Relaxed crystal structures

GdAl22O34 (P-1), relaxed in r2SCAN:
{"group": "P-1", "cell": {"a": 5.592, "b": 9.711, "c": 11.664, "alpha": 97.9, "beta": 103.56, "gamma": 90.2}, "sites": [["Gd", "1a", 0, 0, 0], ["Al", "1b", 0, 0, 0.5], ["Al", "1h", 0.5, 0.5, 0.5], ["Al", "2i", 0.0243, 0.674, 0.5489], ["Al", "2i", 0.104, 0.2034, 0.718], ["Al", "2i", 0.1444, 0.5485, 0.2837], ["Al", "2i", 0.1543, 0.0509, 0.2946], ["Al", "2i", 0.1704, 0.7231, 0.8505], ["Al", "2i", 0.3298, 0.775, 0.1472], ["Al", "2i", 0.3533, 0.4511, 0.7168], ["Al", "2i", 0.3553, 0.9511, 0.7165], ["Al", "2i", 0.3966, 0.2979, 0.2855], ["Al", "2i", 0.4757, 0.8241, 0.4472], ["O", "2i", 0.0444, 0.8597, 0.5983], ["O", "2i", 0.055, 0.3508, 0.6126], ["O", "2i", 0.1116, 0.7027, 0.2106], ["O", "2i", 0.1121, 0.1963, 0.2076], ["O", "2i", 0.1321, 0.0442, 0.7882], ["O", "2i", 0.1418, 0.5464, 0.7925], ["O", "2i", 0.1878, 0.907, 0.4002], ["O", "2i", 0.2112, 0.7873, 0.9991], ["O", "2i", 0.2156, 0.4037, 0.3992], ["O", "2i", 0.2845, 0.0939, 0.604], ["O", "2i", 0.312, 0.5943, 0.5985], ["O", "2i", 0.3522, 0.9566, 0.2066], ["O", "2i", 0.3621, 0.4527, 0.2158], ["O", "2i", 0.3898, 0.2979, 0.794], ["O", "2i", 0.3891, 0.7967, 0.7874], ["O", "2i", 0.4481, 0.1482, 0.3913], ["O", "2i", 0.4529, 0.6402, 0.3996]]}
